Relaxed surfaces of PtCu6O8 (C2/m)

Miller indices refer to the conventional cell with roughly a = 11.8 Å, b = 5.7 Å, c = 10.3 Å, beta = 89.7°. A slab's termination, or an adsorbate's site, needn't be the most stable one. Unless it was free, the lattice is the bulk crystal's, which may come from another functional.

A (001) slab (12 Cu, 16 O and 2 Pt atoms, net moment 1.2 μB), relaxed in r2SCAN with the first 14 atoms held:
30
Lattice="5.6636 0 0 -2.8318 6.1152 0 0 0 23.0953" pbc="T T F"
O 0 2.91 5.958
O 2.832 2.89 6.026
O 2.832 5.329 5.972
Cu -1.413 4.112 6.084
Cu 1.413 4.112 6.084
O 0 5.359 6.113
Pt 0 1.035 6.446
Cu 2.832 1.062 6.509
O 0 1.447 8.311
O 2.832 1.444 8.346
Cu 1.416 2.405 9.07
Cu 4.248 2.405 9.07
O 2.832 3.374 9.774
O 0 3.27 9.882
O 2.832 5.538 11.298
O 0 5.499 11.475
Cu 1.413 0.541 11.704
Cu 4.251 0.541 11.704
Cu 0 3.65 11.729
Pt 2.832 3.635 11.708
O 2.832 1.711 12.14
O 0 1.753 12.104
O 0 3.801 13.795
O 2.832 3.815 13.776
Cu 0 1.92 14.071
Cu 2.832 1.915 14.2
Cu -1.405 5.079 14.222
Cu 1.405 5.079 14.222
O 0 0.154 14.559
O 2.832 0.141 14.658

A (001) slab (12 Cu, 16 O and 2 Pt atoms, net moment 1.3 μB), relaxed in r2SCAN with the first 16 atoms held:
30
Lattice="5.6636 0 0 -2.8318 6.1152 0 0 0 23.0953" pbc="T T F"
O 2.832 0.218 5.916
O 0 0.227 6.01
Cu 2.832 1.994 6.381
Cu -1.404 5.152 6.361
Cu 1.404 5.152 6.361
Cu 0 1.999 6.486
O 0 3.874 6.786
O 2.832 3.895 6.826
O 0 1.797 8.434
O 2.832 1.768 8.41
Cu 1.412 0.577 8.808
Cu 4.252 0.577 8.808
Cu 0 3.686 8.88
Pt 2.832 3.686 8.9
O 0 5.555 9.132
O 2.832 5.596 9.311
O 0 3.275 10.733
O 2.832 3.403 10.821
Cu 1.427 2.403 11.518
Cu 4.237 2.403 11.518
O 2.832 1.421 12.218
O 0 1.438 12.263
Pt 0 1.014 14.125
Cu 2.832 1.039 14.057
O 2.832 2.867 14.54
Cu -1.413 4.09 14.488
Cu 1.413 4.09 14.488
O 0 5.337 14.457
O 0 2.887 14.618
O 2.832 5.307 14.598

A (001) slab with H2O added as an adsorbate (24 Cu, 2 H, 33 O and 4 Pt atoms, net moment 2.3 μB), relaxed in r2SCAN with the first 32 atoms held:
63
Lattice="2.8318 6.1152 0 -8.4954 6.1152 0 0 0 23.0953" pbc="T T F"
O -5.664 6.333 5.916
O 0 6.333 5.916
O 0 0.227 6.01
O -2.832 6.343 6.01
Cu -7.068 5.152 6.361
Cu -4.259 5.152 6.361
Cu -1.404 5.152 6.361
Cu 1.404 5.152 6.361
Cu -5.664 8.109 6.381
Cu 0 8.109 6.381
Cu 0 1.999 6.486
Cu -2.832 8.114 6.486
O -2.832 3.895 6.826
O 0 3.874 6.786
O -5.664 10.01 6.826
O -2.832 9.989 6.786
O 0 1.797 8.434
O -5.664 7.883 8.41
O -2.832 7.912 8.434
O 0 7.883 8.41
Cu -7.084 6.692 8.808
Cu -4.243 6.692 8.808
Cu -1.42 6.692 8.808
Cu 1.42 6.692 8.808
Pt -2.832 3.686 8.9
Cu 0 3.686 8.88
Pt -5.664 9.802 8.9
Cu -2.832 9.801 8.88
O -5.664 5.555 9.132
O 0 5.555 9.132
O -2.832 5.596 9.311
O -5.664 11.711 9.311
O 0.006 3.254 10.723
O -2.841 9.398 10.726
O -2.802 3.423 10.821
O -5.697 9.529 10.821
Cu -1.402 2.478 11.605
Cu -7.089 8.576 11.597
Cu -4.271 8.651 11.623
Cu -1.405 8.67 11.628
O 0.007 1.524 12.439
O -5.675 7.748 12.432
O -2.84 7.843 12.539
O 0.005 7.81 12.463
O -0.041 3.643 14.106
Cu -5.714 7.752 14.305
Cu -0.027 7.776 14.331
Pt -0.042 1.706 14.364
Pt -2.861 7.736 14.446
Cu 1.384 4.75 14.518
O -5.711 9.617 14.547
Cu -1.444 4.741 14.627
Cu -4.29 10.845 14.656
O -2.843 3.486 14.755
Cu -4.278 4.714 14.77
O -5.701 5.958 14.797
O -0.021 5.983 14.77
O -2.88 9.634 14.798
O -5.714 12.028 14.871
O -2.851 5.917 14.989
O -0.183 1.805 16.486
H -0.248 0.834 16.591
H -1.058 2.166 16.686

A (001) slab with NH3 added as an adsorbate (24 Cu, 3 H, 1 N, 32 O and 4 Pt atoms, net moment 2.3 μB), relaxed in r2SCAN with the first 32 atoms held:
64
Lattice="2.8318 6.1152 0 -8.4954 6.1152 0 0 0 23.0953" pbc="T T F"
O -5.664 6.333 5.916
O 0 6.333 5.916
O 0 0.227 6.01
O -2.832 6.343 6.01
Cu -7.068 5.152 6.361
Cu -4.259 5.152 6.361
Cu -1.404 5.152 6.361
Cu 1.404 5.152 6.361
Cu -5.664 8.109 6.381
Cu 0 8.109 6.381
Cu 0 1.999 6.486
Cu -2.832 8.114 6.486
O -2.832 3.895 6.826
O 0 3.874 6.786
O -5.664 10.01 6.826
O -2.832 9.989 6.786
O 0 1.797 8.434
O -5.664 7.883 8.41
O -2.832 7.912 8.434
O 0 7.883 8.41
Cu -7.084 6.692 8.808
Cu -4.243 6.692 8.808
Cu -1.42 6.692 8.808
Cu 1.42 6.692 8.808
Pt -2.832 3.686 8.9
Cu 0 3.686 8.88
Pt -5.664 9.802 8.9
Cu -2.832 9.801 8.88
O -5.664 5.555 9.132
O 0 5.555 9.132
O -2.832 5.596 9.311
O -5.664 11.711 9.311
O 0.004 3.263 10.725
O -2.836 9.401 10.726
O -2.795 3.426 10.822
O -5.7 9.531 10.821
Cu -1.397 2.481 11.608
Cu -7.094 8.581 11.602
Cu -4.268 8.666 11.63
Cu -1.399 8.679 11.634
O 0 1.536 12.445
O -5.673 7.777 12.45
O 0.012 7.821 12.471
O -2.833 7.869 12.556
O 0.007 3.7 14.097
Cu -5.675 7.798 14.321
Cu 0.018 7.832 14.341
Pt 0.009 1.766 14.397
Cu 1.426 4.815 14.516
Pt -2.833 7.79 14.466
Cu -1.405 4.798 14.605
O -5.682 9.66 14.617
O -2.805 3.546 14.726
Cu -4.256 10.897 14.683
Cu -4.242 4.768 14.773
O -5.667 6.01 14.831
O 0.016 6.036 14.765
O -2.845 9.688 14.817
O -5.672 12.081 14.879
O -2.813 5.966 14.995
N 0.015 2.016 16.45
H -0.812 2.521 16.758
H 0.841 2.52 16.757
H 0.015 1.081 16.851

A (001) slab (24 Cu, 32 O and 4 Pt atoms, net moment 2.5 μB), relaxed in r2SCAN with the first 32 atoms held:
60
Lattice="2.8318 6.1152 0 -8.4954 6.1152 0 0 0 23.0953" pbc="T T F"
O -5.664 6.333 5.916
O 0 6.333 5.916
O 0 0.227 6.01
O -2.832 6.343 6.01
Cu -7.068 5.152 6.361
Cu -4.259 5.152 6.361
Cu -1.404 5.152 6.361
Cu 1.404 5.152 6.361
Cu -5.664 8.109 6.381
Cu 0 8.109 6.381
Cu 0 1.999 6.486
Cu -2.832 8.114 6.486
O -2.832 3.895 6.826
O 0 3.874 6.786
O -5.664 10.01 6.826
O -2.832 9.989 6.786
O 0 1.797 8.434
O -5.664 7.883 8.41
O -2.832 7.912 8.434
O 0 7.883 8.41
Cu -7.084 6.692 8.808
Cu -4.243 6.692 8.808
Cu -1.42 6.692 8.808
Cu 1.42 6.692 8.808
Pt -2.832 3.686 8.9
Cu 0 3.686 8.88
Pt -5.664 9.802 8.9
Cu -2.832 9.801 8.88
O -5.664 5.555 9.132
O 0 5.555 9.132
O -2.832 5.596 9.311
O -5.664 11.711 9.311
O 0.002 3.277 10.732
O -2.83 9.391 10.732
O -2.829 3.407 10.82
O -5.661 9.522 10.82
Cu -1.425 2.419 11.53
Cu -7.066 8.533 11.53
Cu -4.257 8.533 11.53
Cu -1.402 8.533 11.53
O -5.661 7.562 12.246
O 0.003 7.564 12.247
O 0.002 1.466 12.291
O -2.829 7.581 12.292
Cu -5.659 7.206 14.09
Cu 0.003 7.205 14.09
Pt 0.004 1.066 14.158
Pt -2.828 7.181 14.158
Cu -4.246 4.144 14.513
Cu -1.409 4.143 14.514
Cu 1.417 4.143 14.513
O -5.659 5.39 14.492
O 0.004 5.39 14.492
Cu -4.241 10.258 14.513
O -2.828 2.921 14.559
O 0.004 2.941 14.639
O -2.828 5.359 14.632
O -5.66 9.037 14.558
O -2.828 9.056 14.64
O -5.66 11.474 14.631
